Relaxed structures from a DFT study of interstitial H in amorphous In-Zn oxide (In:Zn = 1:3)

They can include metastable forms and reference structures, such as a clean host or a free molecule. Learned potentials proposed many of the starting structures, and made any amorphous part.

A periodic cell (In18O81Zn54), relaxed in r2SCAN:
153
Lattice="12.4634 0 0 0 12.4634 0 0 0 12.4634" pbc="T T T"
O 10.426 3.388 0.036
O 0.411 4.929 0.041
Zn 7.544 10.923 0.012
O 10.457 6.967 0.21
Zn 7.675 7.729 0.398
O 3.258 3.661 0.499
Zn 7.133 4.76 0.815
Zn 3.96 5.44 0.809
Zn 4.329 2.088 0.868
Zn 10.958 5.035 0.867
In 10.55 9.081 0.948
O 6.164 11.877 0.964
O 0.651 1.954 1.169
Zn 2.849 8.245 1.152
O 4.812 8.834 1.196
Zn 8.974 2.773 1.255
Zn 0.737 10.486 1.298
Zn 9.996 12.122 1.261
Zn 1.538 3.863 1.365
O 0.121 8.48 1.373
O 8.924 10.409 1.403
In 4.312 11.026 1.42
O 3.276 0.536 1.606
O 2.512 6.448 1.657
O 5.793 2.598 1.923
O 5.652 5.642 1.869
O 2.461 10.021 1.944
Zn 6.711 0.93 1.991
O 8.755 1.028 2.025
O 8.714 4.562 1.964
O 11.544 11.126 2.037
O 7.784 7.603 2.272
O 11.347 5.732 2.672
In 5.697 7.661 2.784
O 10.186 8.331 2.943
In 9.281 6.257 2.974
Zn 0.314 1.666 3.071
Zn 5.418 4.087 3.056
O 1.302 3.392 3.342
In 12.174 7.772 3.406
In 8.521 9.516 3.435
Zn 2.944 6.473 3.549
Zn 3.051 0.605 3.639
O 6.458 9.572 3.641
O 4.07 11.382 3.694
Zn 0.107 4.802 3.855
O 6.705 0.639 4.024
O 11.041 1.08 3.953
O 3.855 8.209 4.03
In 8.834 0.745 4.129
O 3.853 4.853 4.085
In 2.621 9.901 4.13
In 11.644 11.439 4.108
O 1.171 0.245 4.208
O 1.169 6.507 4.248
O 0.473 9.63 4.261
Zn 5.903 11.364 4.301
O 9.347 11.203 4.559
Zn 2.632 3.564 4.841
O 6.211 3.767 4.841
O 6.085 6.982 4.845
O 8.739 5.599 4.923
Zn 5.67 1.915 5.109
O 3.588 1.798 5.196
O 11.314 7.154 5.294
Zn 5.43 8.829 5.349
O 11.595 4.005 5.388
Zn 5.154 5.386 5.433
Zn 7.988 3.889 5.511
Zn 10.893 2.206 5.571
O 8.95 2.174 5.661
O 8.781 8.708 5.712
Zn 10.46 5.458 5.77
Zn 7.736 7.06 5.834
Zn 0.811 0.543 6.1
Zn 0.702 6.584 6.114
O 6.279 10.714 6.065
O 11.966 11.448 6.24
O 1.712 4.728 6.349
Zn 0.469 9.753 6.287
O 2.413 10.035 6.329
In 8.303 10.562 6.647
In 10.475 8.108 7.008
O 5.863 1.71 7.062
O 12.071 1.806 7.105
Zn 0.176 3.679 7.054
O 4.807 8.653 7.192
O 4.685 5.263 7.33
O 0.234 8.114 7.294
In 3.861 1.154 7.418
O 7.788 3.815 7.542
O 10.344 6.096 7.605
Zn 2.945 8.593 7.611
Zn 8.393 1.887 7.69
O 7.348 6.764 7.709
Zn 10.775 11.859 7.731
O 8.809 12.406 7.655
O 1.84 0.528 7.758
Zn 5.425 10.455 7.8
Zn 5.358 6.959 7.951
O 10.131 9.944 7.963
In 5.747 3.571 8.07
Zn 2.344 11.165 8.066
In 2.653 4.857 8.218
Zn 8.605 5.42 8.355
O 3.657 2.931 8.5
O 4.192 11.758 8.504
O 2.598 6.986 8.646
O 7.239 10.134 8.561
O 0.398 4.316 8.857
Zn 0.357 1.321 8.984
Zn 7.388 8.25 9.12
Zn 11.414 5.579 9.202
Zn 0.841 8.053 9.17
O 1.887 9.708 9.182
Zn 7.512 11.979 9.257
O 11.459 12.395 9.464
O 8.759 2.033 9.701
O 9.175 7.884 9.706
O 5.7 7.566 9.781
O 6.222 0.641 10.029
O 9.67 5.029 9.956
In 9.648 9.811 10.059
O 5.752 3.906 10.165
O 2.716 4.762 10.345
O 12.277 6.946 10.258
Zn 9.78 0.629 10.467
Zn 4.617 12.226 10.508
Zn 3.851 3.185 10.606
Zn 2.994 6.693 10.602
O 0.749 2.026 10.8
Zn 6.846 2.209 10.798
Zn 0.936 4.047 10.778
Zn 5.98 5.768 10.758
O 8.652 11.471 10.817
Zn 9.175 3.516 10.953
Zn 9.396 6.576 11.099
Zn 2.29 10.023 11.05
Zn 11.923 11.538 11.2
O 3.784 1.375 11.395
In 5.175 8.661 11.549
O 11.139 9.785 11.507
O 4.145 10.571 11.515
O 2.123 8.143 11.699
O 7.202 9.156 11.734
O 4.519 6.586 11.8
O 7.566 6.103 11.856
O 1.229 11.415 12.008
O 10.781 0.421 12.138
Zn 11.761 2.084 12.235
O 7.665 3.127 12.224
In 1.961 0.918 12.346
In 0.305 7.062 12.269
